Relaxed structures from a DFT study of Ni on Co's site at the basal ⟨a⟩ edge dislocation in Co (P63/mmc)

They can include metastable forms and reference structures, such as a clean host or a free molecule. Learned potentials proposed many of the starting structures, and made any amorphous part.

The defect in the dipole's cell (Co743Ni, net moment 1234.2 μB), relaxed in RPBE with the first 502 atoms held:
744
Lattice="39.1538 0 0 0.0682 24.4975 2.1788 0 0 8.7151" pbc="T T T"
Co 9.427 5.296 0.511
Co 12.111 5.293 0.528
Co 4.012 5.225 0.642
Co 6.728 5.303 0.561
Co 14.832 5.261 0.603
Co 19.924 0.987 0.742
Co 38.115 0.956 0.746
Co 1.569 1.085 0.725
Co 17.309 1.12 0.718
Co 4.181 1.202 0.7
Co 14.694 1.227 0.691
Co 6.795 1.272 0.68
Co 9.428 1.291 0.673
Co 12.07 1.279 0.676
Co 25.227 4.828 0.71
Co 27.77 4.785 0.712
Co 30.311 4.782 0.713
Co 32.853 4.818 0.712
Co 22.678 4.904 0.705
Co 35.397 4.888 0.71
Co 20.113 5.01 0.694
Co 37.952 4.985 0.704
Co 1.378 5.101 0.686
Co 17.511 5.135 0.667
Co 27.724 0.73 0.791
Co 30.327 0.726 0.792
Co 25.126 0.775 0.777
Co 32.924 0.762 0.779
Co 35.516 0.841 0.763
Co 22.529 0.862 0.76
Co 5.88 9.446 0.857
Co 10.704 9.447 0.927
Co 8.297 9.457 0.914
Co 13.114 9.45 0.887
Co 8.098 3.301 1.234
Co 10.758 3.294 1.22
Co 2.815 3.167 1.345
Co 16.056 3.208 1.316
Co 5.452 3.277 1.287
Co 13.414 3.287 1.257
Co 29.032 2.748 1.447
Co 23.881 2.838 1.432
Co 26.457 2.773 1.443
Co 31.605 2.765 1.446
Co 34.178 2.823 1.438
Co 21.295 2.939 1.408
Co 36.756 2.914 1.421
Co 0.197 3.033 1.391
Co 18.688 3.068 1.37
Co 26.546 6.84 1.409
Co 24.046 6.899 1.417
Co 21.556 6.989 1.432
Co 24.162 10.996 1.392
Co 21.711 11.099 1.433
Co 21.816 15.221 1.413
Co 19.091 7.109 1.463
Co 2.326 7.209 1.496
Co 16.668 7.256 1.538
Co 19.27 11.233 1.478
Co 16.831 11.371 1.524
Co 19.377 15.364 1.459
Co 16.923 15.485 1.489
Co 7.018 15.61 1.521
Co 9.498 15.634 1.53
Co 11.977 15.621 1.527
Co 14.454 15.571 1.511
Co 4.726 7.351 1.606
Co 4.603 11.448 1.552
Co 7.053 11.51 1.598
Co 9.497 11.519 1.625
Co 11.937 11.513 1.614
Co 14.385 11.471 1.573
Co 7.105 7.394 1.748
Co 14.284 7.38 1.679
Co 9.499 7.357 1.81
Co 11.901 7.366 1.789
Co 8.084 5.301 2.708
Co 10.768 5.293 2.689
Co 13.466 5.29 2.739
Co 2.685 5.163 2.847
Co 16.184 5.202 2.819
Co 5.364 5.279 2.782
Co 24.104 8.946 2.848
Co 21.736 13.16 2.842
Co 21.909 17.282 2.842
Co 23.828 0.813 2.948
Co 21.228 0.921 2.93
Co 36.815 0.895 2.934
Co 0.264 1.021 2.915
Co 2.875 1.147 2.892
Co 18.617 1.054 2.909
Co 5.487 1.244 2.867
Co 16.001 1.18 2.883
Co 8.109 1.286 2.854
Co 10.75 1.288 2.852
Co 13.384 1.26 2.861
Co 26.499 4.802 2.89
Co 29.041 4.779 2.891
Co 31.582 4.795 2.891
Co 34.124 4.849 2.89
Co 23.953 4.862 2.887
Co 36.673 4.933 2.886
Co 0.084 5.042 2.875
Co 21.398 4.954 2.88
Co 18.818 5.07 2.862
Co 21.639 9.041 2.872
Co 19.189 9.169 2.905
Co 19.297 13.301 2.887
Co 16.854 13.429 2.932
Co 19.474 17.422 2.902
Co 17 17.535 2.927
Co 4.494 17.596 2.936
Co 14.507 17.618 2.94
Co 6.996 17.656 2.944
Co 9.501 17.681 2.947
Co 12.005 17.668 2.946
Co 17.234 21.588 2.938
Co 4.356 21.657 2.92
Co 6.929 21.723 2.91
Co 12.077 21.736 2.91
Co 14.652 21.68 2.919
Co 9.502 21.751 2.907
Co 26.424 0.747 2.964
Co 29.026 0.724 2.973
Co 31.626 0.739 2.966
Co 34.22 0.796 2.95
Co 16.754 9.315 2.956
Co 4.665 9.403 2.997
Co 14.325 9.43 3.032
Co 14.402 13.522 2.971
Co 7.047 13.562 2.987
Co 9.499 13.581 2.998
Co 11.949 13.57 2.994
Co 22.46 21.324 3.022
Co 19.834 21.465 2.972
Co 9.501 9.449 3.107
Co 7.091 9.462 3.068
Co 11.908 9.45 3.091
Co 25.101 21.222 3.082
Co 6.774 3.299 3.437
Co 9.428 3.297 3.399
Co 12.088 3.293 3.412
Co 1.503 3.099 3.549
Co 17.375 3.14 3.523
Co 4.133 3.23 3.496
Co 14.736 3.26 3.465
Co 25.169 2.801 3.617
Co 27.744 2.755 3.625
Co 30.319 2.752 3.626
Co 32.892 2.789 3.622
Co 22.59 2.884 3.6
Co 35.466 2.864 3.609
Co 19.995 3.001 3.57
Co 38.051 2.971 3.586
Co 27.798 6.824 3.586
Co 22.799 6.94 3.602
Co 25.295 6.865 3.591
Co 20.319 7.046 3.622
Co 1.109 7.141 3.646
Co 22.936 11.042 3.591
Co 20.49 11.164 3.634
Co 23.031 15.149 3.56
Co 20.598 15.294 3.617
Co 15.861 19.616 3.647
Co 5.689 19.667 3.643
Co 8.231 19.712 3.642
Co 10.772 19.718 3.642
Co 13.314 19.685 3.644
Co 21.213 23.411 3.63
Co 0.411 23.512 3.613
Co 18.601 23.545 3.607
Co 3.012 23.633 3.595
Co 5.606 23.722 3.579
Co 13.402 23.739 3.573
Co 15.998 23.662 3.589
Co 8.2 23.768 3.565
Co 10.802 23.773 3.561
Co 17.873 7.18 3.671
Co 3.531 7.281 3.721
Co 18.051 11.304 3.68
Co 15.61 11.429 3.727
Co 18.152 15.428 3.654
Co 15.69 15.533 3.68
Co 5.779 15.585 3.692
Co 8.258 15.627 3.706
Co 10.738 15.632 3.709
Co 13.216 15.601 3.699
Co 23.664 19.266 3.73
Co 21.01 19.397 3.677
Co 18.421 19.517 3.656
Co 26.449 23.228 3.676
Co 23.829 23.294 3.657
Co 15.473 7.331 3.782
Co 5.828 11.487 3.755
Co 8.277 11.519 3.794
Co 10.717 11.517 3.803
Co 13.16 11.499 3.775
Co 5.916 7.396 3.861
Co 13.095 7.382 3.925
Co 8.299 7.373 3.97
Co 10.701 7.354 3.988
Co 6.728 5.302 4.919
Co 9.427 5.296 4.868
Co 12.111 5.294 4.886
Co 14.694 1.227 5.049
Co 6.795 1.272 5.037
Co 9.428 1.291 5.031
Co 12.07 1.279 5.034
Co 1.378 5.101 5.043
Co 17.511 5.135 5.024
Co 4.011 5.226 4.999
Co 14.831 5.261 4.96
Co 25.342 8.911 5.017
Co 22.87 8.989 5.038
Co 22.956 13.097 4.997
Co 20.517 13.23 5.044
Co 23.109 17.205 4.966
Co 27.724 0.73 5.149
Co 25.126 0.775 5.135
Co 32.924 0.762 5.137
Co 35.516 0.841 5.121
Co 22.529 0.862 5.118
Co 19.924 0.987 5.099
Co 38.115 0.956 5.104
Co 1.569 1.085 5.083
Co 17.309 1.12 5.075
Co 4.181 1.202 5.058
Co 25.227 4.828 5.067
Co 27.77 4.785 5.07
Co 30.311 4.782 5.07
Co 32.853 4.818 5.07
Co 22.678 4.904 5.063
Co 35.397 4.888 5.068
Co 20.113 5.01 5.052
Co 37.952 4.985 5.061
Co 20.412 9.102 5.065
Co 17.97 9.241 5.106
Co 3.45 9.34 5.14
Co 18.077 13.368 5.088
Co 15.628 13.481 5.131
Co 20.697 17.355 5.057
Co 18.241 17.482 5.096
Co 5.744 17.63 5.119
Co 13.257 17.647 5.123
Co 15.755 17.58 5.113
Co 8.248 17.673 5.125
Co 10.753 17.679 5.126
Co 18.531 21.53 5.132
Co 3.067 21.612 5.108
Co 15.941 21.639 5.106
Co 5.642 21.695 5.093
Co 8.215 21.742 5.087
Co 10.789 21.749 5.087
Co 13.364 21.713 5.092
Co 30.327 0.726 5.15
Co 5.88 9.446 5.214
Co 15.539 9.382 5.171
Co 13.114 9.45 5.245
Co 5.819 13.536 5.153
Co 8.274 13.576 5.174
Co 10.724 13.579 5.176
Co 13.175 13.552 5.164
Co 23.78 21.263 5.231
Co 21.144 21.395 5.174
Co 10.704 9.447 5.285
Co 8.297 9.457 5.272
Co 5.452 3.278 5.645
Co 8.099 3.301 5.591
Co 10.759 3.294 5.577
Co 13.414 3.287 5.615
Co 0.197 3.033 5.748
Co 18.688 3.068 5.727
Co 2.815 3.167 5.703
Co 16.056 3.208 5.674
Co 24.162 10.996 5.749
Co 6.902 23.75 5.75
Co 9.5 23.775 5.739
Co 12.103 23.761 5.744
Co 29.031 2.748 5.805
Co 23.881 2.838 5.789
Co 26.457 2.773 5.801
Co 31.605 2.765 5.803
Co 34.178 2.823 5.795
Co 21.295 2.939 5.766
Co 36.756 2.914 5.778
Co 26.546 6.84 5.767
Co 24.046 6.899 5.774
Co 21.556 6.989 5.789
Co 19.091 7.109 5.82
Co 21.711 11.099 5.791
Co 19.27 11.233 5.835
Co 21.816 15.221 5.771
Co 19.377 15.364 5.816
Co 16.923 15.485 5.847
Co 19.71 19.459 5.843
Co 4.416 19.633 5.823
Co 17.138 19.57 5.829
Co 6.96 19.694 5.821
Co 9.501 19.72 5.82
Co 12.043 19.706 5.822
Co 14.587 19.655 5.824
Co 22.522 23.348 5.822
Co 25.137 23.254 5.847
Co 19.906 23.478 5.797
Co 1.712 23.575 5.783
Co 17.298 23.608 5.777
Co 4.309 23.683 5.766
Co 14.7 23.706 5.76
Co 2.326 7.209 5.854
Co 16.668 7.256 5.895
Co 4.603 11.448 5.91
Co 16.831 11.371 5.882
Co 14.385 11.471 5.93
Co 7.018 15.61 5.879
Co 9.498 15.634 5.888
Co 11.977 15.621 5.884
Co 14.454 15.571 5.869
Co 22.325 19.331 5.877
Co 27.766 23.214 5.859
Co 4.726 7.352 5.964
Co 14.284 7.38 6.036
Co 7.053 11.51 5.956
Co 9.497 11.519 5.982
Co 11.937 11.513 5.972
Co 7.105 7.393 6.106
Co 11.901 7.366 6.147
Co 9.498 7.357 6.167
Co 10.768 5.293 7.047
Co 5.364 5.28 7.14
Co 8.084 5.301 7.065
Co 13.467 5.29 7.097
Co 2.875 1.147 7.249
Co 5.487 1.244 7.225
Co 16.001 1.18 7.24
Co 8.109 1.286 7.211
Co 10.75 1.288 7.21
Co 13.385 1.26 7.218
Co 26.499 4.802 7.247
Co 29.041 4.779 7.249
Co 31.582 4.795 7.249
Co 34.124 4.849 7.248
Co 23.953 4.862 7.244
Co 36.673 4.933 7.244
Co 0.084 5.042 7.233
Co 21.398 4.954 7.237
Co 18.818 5.07 7.22
Co 2.685 5.163 7.205
Co 16.184 5.202 7.176
Co 24.104 8.946 7.205
Co 21.639 9.041 7.229
Co 21.736 13.16 7.199
Co 19.297 13.3 7.245
Co 21.909 17.282 7.2
Co 26.424 0.747 7.322
Co 29.026 0.724 7.33
Co 31.626 0.739 7.323
Co 23.828 0.813 7.305
Co 34.22 0.796 7.308
Co 21.228 0.921 7.288
Co 36.815 0.895 7.292
Co 0.264 1.021 7.273
Co 18.617 1.054 7.266
Co 19.189 9.169 7.262
Co 16.754 9.314 7.314
Co 16.854 13.429 7.289
Co 14.402 13.522 7.328
Co 7.047 13.562 7.345
Co 19.474 17.422 7.259
Co 17.001 17.535 7.285
Co 4.494 17.596 7.293
Co 14.507 17.618 7.297
Co 6.996 17.656 7.302
Co 9.501 17.681 7.305
Co 12.005 17.668 7.304
Co 19.834 21.465 7.33
Co 17.234 21.588 7.296
Co 4.356 21.658 7.278
Co 6.929 21.723 7.268
Co 12.077 21.736 7.267
Co 14.652 21.68 7.276
Co 9.502 21.751 7.265
Co 4.665 9.403 7.354
Co 14.325 9.43 7.389
Co 7.091 9.461 7.426
Co 11.908 9.45 7.449
Co 9.499 13.581 7.356
Co 11.949 13.57 7.351
Co 25.101 21.222 7.439
Co 22.461 21.324 7.38
Co 9.501 9.449 7.464
Co 6.773 3.299 7.794
Co 9.428 3.296 7.756
Co 12.088 3.293 7.769
Co 14.736 3.26 7.823
Co 19.995 3.001 7.927
Co 38.051 2.971 7.944
Co 1.503 3.099 7.906
Co 17.375 3.14 7.881
Co 4.133 3.23 7.853
Co 27.798 6.824 7.944
Co 25.295 6.865 7.948
Co 22.936 11.042 7.948
Co 23.031 15.149 7.917
Co 5.605 23.722 7.937
Co 13.402 23.739 7.93
Co 15.998 23.662 7.947
Co 8.2 23.768 7.922
Co 10.802 23.773 7.919
Co 25.169 2.801 7.975
Co 27.744 2.755 7.982
Co 30.319 2.752 7.983
Co 32.892 2.789 7.979
Co 22.59 2.884 7.958
Co 35.466 2.864 7.967
Co 22.799 6.94 7.959
Co 20.319 7.046 7.98
Co 1.109 7.141 8.003
Co 17.873 7.18 8.028
Co 20.49 11.164 7.992
Co 18.051 11.304 8.037
Co 20.598 15.294 7.975
Co 18.152 15.428 8.011
Co 15.69 15.532 8.037
Co 5.779 15.585 8.049
Co 21.01 19.397 8.035
Co 18.421 19.517 8.013
Co 15.861 19.616 8.005
Co 5.689 19.667 8
Co 8.231 19.712 7.999
Co 10.772 19.718 8
Co 13.314 19.685 8.001
Co 26.449 23.228 8.033
Co 23.829 23.294 8.014
Co 21.214 23.411 7.987
Co 0.411 23.512 7.971
Co 18.601 23.545 7.965
Co 3.012 23.633 7.953
Co 3.531 7.281 8.078
Co 15.473 7.33 8.139
Co 15.61 11.429 8.085
Co 5.828 11.487 8.112
Co 13.16 11.5 8.132
Co 8.258 15.627 8.063
Co 10.738 15.632 8.067
Co 13.216 15.601 8.056
Co 23.664 19.265 8.088
Co 5.916 7.397 8.218
Co 8.276 11.519 8.152
Co 10.717 11.517 8.16
Co 8.298 7.372 8.327
Co 10.701 7.354 8.346
Co 13.095 7.382 8.282
Co 23.109 17.205 9.323
Co 25.342 8.911 9.374
Co 22.87 8.989 9.395
Co 20.412 9.102 9.423
Co 22.956 13.097 9.354
Co 20.517 13.23 9.401
Co 18.077 13.368 9.446
Co 20.697 17.355 9.415
Co 5.642 21.695 9.45
Co 8.215 21.742 9.444
Co 10.789 21.749 9.444
Co 13.364 21.713 9.449
Co 17.97 9.241 9.464
Co 3.45 9.34 9.498
Co 15.539 9.382 9.529
Co 5.819 13.536 9.511
Co 15.628 13.481 9.489
Co 8.274 13.576 9.531
Co 10.724 13.579 9.534
Co 13.175 13.551 9.521
Co 18.241 17.482 9.453
Co 5.744 17.63 9.477
Co 13.257 17.647 9.48
Co 15.755 17.58 9.471
Co 8.248 17.673 9.482
Co 10.753 17.679 9.484
Co 21.144 21.395 9.532
Co 18.531 21.53 9.49
Co 3.066 21.612 9.465
Co 15.941 21.639 9.463
Co 23.78 21.263 9.588
Co 1.712 23.575 10.14
Co 17.298 23.608 10.134
Co 4.309 23.683 10.124
Co 6.902 23.75 10.108
Co 14.7 23.706 10.117
Co 9.5 23.776 10.097
Co 12.103 23.761 10.102
Co 22.325 19.33 10.234
Co 19.71 19.459 10.2
Co 4.416 19.632 10.18
Co 17.138 19.57 10.187
Co 6.96 19.694 10.178
Co 9.501 19.72 10.178
Co 12.043 19.706 10.179
Co 14.587 19.655 10.181
Co 27.766 23.214 10.216
Co 22.522 23.348 10.18
Co 25.137 23.254 10.204
Co 19.906 23.478 10.154
Co 24.246 15.089 1.342
Co 29.05 6.818 1.407
Co 31.554 6.834 1.409
Co 34.058 6.887 1.416
Co 36.555 6.968 1.428
Co 39.034 7.078 1.448
Co 26.615 10.937 1.364
Co 29.066 10.919 1.356
Co 31.517 10.934 1.362
Co 33.972 10.968 1.389
Co 36.425 11.078 1.425
Co 36.338 15.195 1.405
Co 38.873 11.199 1.466
Co 2.16 11.333 1.507
Co 38.774 15.332 1.453
Co 2.074 15.454 1.482
Co 4.541 15.549 1.503
Co 29.079 17.145 2.542
Co 26.679 17.123 2.583
Co 31.478 17.12 2.58
Co 26.628 12.99 2.748
Co 29.07 12.982 2.728
Co 31.509 12.981 2.748
Co 24.3 17.138 2.715
Co 33.857 17.12 2.711
Co 26.58 8.886 2.83
Co 29.059 8.865 2.824
Co 31.539 8.879 2.83
Co 34.018 8.931 2.847
Co 24.179 13.047 2.793
Co 33.962 13.029 2.79
Co 36.41 13.132 2.839
Co 36.248 17.257 2.841
Co 36.488 9.018 2.867
Co 38.945 9.134 2.894
Co 2.234 9.27 2.933
Co 38.848 13.268 2.879
Co 2.139 13.396 2.918
Co 38.682 17.391 2.898
Co 2.001 17.506 2.922
Co 1.774 21.558 2.94
Co 4.591 13.5 2.957
Co 35.703 21.299 3.023
Co 38.328 21.434 2.974
Co 27.753 21.204 3.129
Co 30.413 21.201 3.129
Co 33.064 21.207 3.084
Co 27.872 15.05 3.431
Co 30.279 15.048 3.431
Co 27.841 10.924 3.537
Co 30.29 10.918 3.536
Co 32.695 15.042 3.481
Co 25.459 15.054 3.483
Co 30.302 6.821 3.586
Co 32.807 6.855 3.591
Co 35.308 6.923 3.6
Co 37.798 7.02 3.615
Co 25.389 10.961 3.554
Co 32.745 10.953 3.551
Co 35.199 11.026 3.584
Co 37.651 11.132 3.625
Co 35.118 15.122 3.557
Co 37.553 15.265 3.612
Co 0.844 15.396 3.647
Co 3.143 19.59 3.646
Co 36.955 23.382 3.635
Co 0.94 11.266 3.664
Co 3.38 11.396 3.708
Co 3.306 15.506 3.672
Co 34.494 19.241 3.729
Co 37.148 19.369 3.676
Co 0.584 19.487 3.654
Co 29.087 23.209 3.681
Co 31.726 23.219 3.677
Co 34.343 23.275 3.661
Co 26.388 19.205 3.81
Co 29.079 19.204 3.847
Co 31.765 19.196 3.814
Co 27.876 17.139 4.731
Co 30.28 17.136 4.73
Co 25.489 17.112 4.819
Co 32.668 17.1 4.814
Co 25.404 13.011 4.948
Co 27.85 12.983 4.912
Co 30.29 12.979 4.911
Co 32.737 12.999 4.946
Co 27.82 8.871 5.004
Co 30.299 8.868 5.004
Co 32.778 8.901 5.015
Co 35.255 8.971 5.034
Co 35.187 13.076 4.994
Co 37.628 13.2 5.037
Co 35.049 17.179 4.963
Co 37.719 9.073 5.058
Co 1.014 9.201 5.09
Co 0.916 13.333 5.078
Co 3.364 13.452 5.117
Co 37.459 17.325 5.054
Co 0.76 17.452 5.091
Co 3.245 17.554 5.109
Co 0.477 21.498 5.134
Co 34.384 21.242 5.231
Co 37.018 21.366 5.176
Co 26.425 21.206 5.288
Co 29.083 21.204 5.315
Co 31.74 21.198 5.29
Co 26.667 15.046 5.632
Co 31.483 15.039 5.628
Co 29.075 15.052 5.603
Co 26.615 10.937 5.722
Co 29.065 10.918 5.713
Co 31.516 10.93 5.72
Co 33.972 10.978 5.746
Co 24.246 15.089 5.699
Co 33.904 15.072 5.697
Co 29.05 6.818 5.764
Co 31.555 6.834 5.767
Co 34.058 6.887 5.774
Co 36.555 6.969 5.786
Co 39.034 7.077 5.806
Co 36.426 11.074 5.784
Co 38.873 11.199 5.823
Co 36.336 15.193 5.767
Co 38.774 15.332 5.81
Co 2.073 15.454 5.839
Co 38.448 19.429 5.841
Co 1.865 19.541 5.827
Co 33.037 23.239 5.85
Co 35.649 23.323 5.827
Co 38.261 23.446 5.802
Co 2.16 11.333 5.865
Co 4.541 15.549 5.861
Co 35.831 19.304 5.876
Co 30.409 23.209 5.859
Co 25.026 19.218 5.951
Co 27.737 19.205 6.015
Co 30.419 19.2 6.018
Co 33.13 19.205 5.952
Co 26.679 17.123 6.941
Co 29.078 17.145 6.9
Co 31.477 17.116 6.938
Co 26.628 12.99 7.106
Co 29.069 12.981 7.086
Co 31.51 12.983 7.103
Co 33.962 13.026 7.144
Co 24.3 17.137 7.072
Co 33.854 17.123 7.065
Co 26.58 8.886 7.188
Co 29.059 8.865 7.181
Co 31.539 8.881 7.188
Co 34.017 8.931 7.204
Co 36.488 9.019 7.224
Co 24.179 13.047 7.151
Co 36.408 13.134 7.194
Co 38.848 13.267 7.237
Co 36.246 17.254 7.195
Co 38.945 9.135 7.251
Co 2.234 9.27 7.291
Co 2.139 13.396 7.276
Co 4.591 13.5 7.315
Co 38.681 17.391 7.256
Co 2 17.506 7.28
Co 38.328 21.434 7.331
Co 1.774 21.558 7.298
Co 33.065 21.208 7.44
Co 35.702 21.298 7.381
Co 27.753 21.204 7.486
Co 30.414 21.2 7.488
Co 27.871 15.05 7.79
Co 30.276 15.047 7.787
Co 32.688 15.037 7.837
Co 25.458 15.054 7.841
Co 30.303 6.822 7.944
Co 32.807 6.855 7.948
Co 27.841 10.924 7.894
Co 30.289 10.919 7.893
Co 25.389 10.961 7.912
Co 32.744 10.954 7.911
Co 35.2 11.027 7.944
Co 35.122 15.126 7.913
Co 35.308 6.923 7.957
Co 37.798 7.02 7.973
Co 37.651 11.134 7.982
Co 0.94 11.266 8.022
Co 37.554 15.265 7.969
Co 0.845 15.396 8.005
Co 3.306 15.506 8.029
Co 37.148 19.368 8.033
Co 0.584 19.487 8.012
Co 3.143 19.59 8.003
Co 29.088 23.208 8.039
Co 31.726 23.219 8.035
Co 34.343 23.274 8.019
Co 36.955 23.382 7.993
Co 3.38 11.396 8.066
Co 34.492 19.241 8.09
Co 26.389 19.205 8.168
Co 29.079 19.205 8.204
Co 31.771 19.193 8.17
Co 27.876 17.139 9.089
Co 30.281 17.139 9.087
Co 25.489 17.112 9.176
Co 32.667 17.093 9.172
Co 25.404 13.011 9.305
Co 27.85 12.983 9.27
Co 30.29 12.979 9.269
Co 32.737 13.001 9.305
Co 35.187 13.075 9.35
Co 35.049 17.178 9.318
Co 27.82 8.871 9.362
Co 30.299 8.869 9.362
Co 32.778 8.9 9.373
Co 35.255 8.969 9.392
Co 37.718 9.074 9.416
Co 1.014 9.201 9.448
Co 37.628 13.199 9.395
Co 0.916 13.333 9.435
Co 37.459 17.326 9.412
Co 0.76 17.452 9.449
Co 3.364 13.452 9.475
Co 3.245 17.554 9.466
Co 37.018 21.365 9.533
Co 0.477 21.498 9.491
Co 26.425 21.206 9.646
Co 31.741 21.197 9.646
Co 34.383 21.24 9.59
Co 29.082 21.204 9.672
Co 26.666 15.046 9.99
Co 31.479 15.039 9.984
Co 29.075 15.052 9.961
Ni 33.905 15.07 10.05
Co 35.831 19.301 10.233
Co 38.448 19.429 10.199
Co 1.866 19.541 10.185
Co 30.409 23.21 10.217
Co 33.036 23.239 10.207
Co 35.649 23.323 10.184
Co 38.26 23.446 10.16
Co 25.026 19.218 10.308
Co 33.119 19.205 10.313
Co 27.737 19.205 10.373
Co 30.419 19.202 10.374
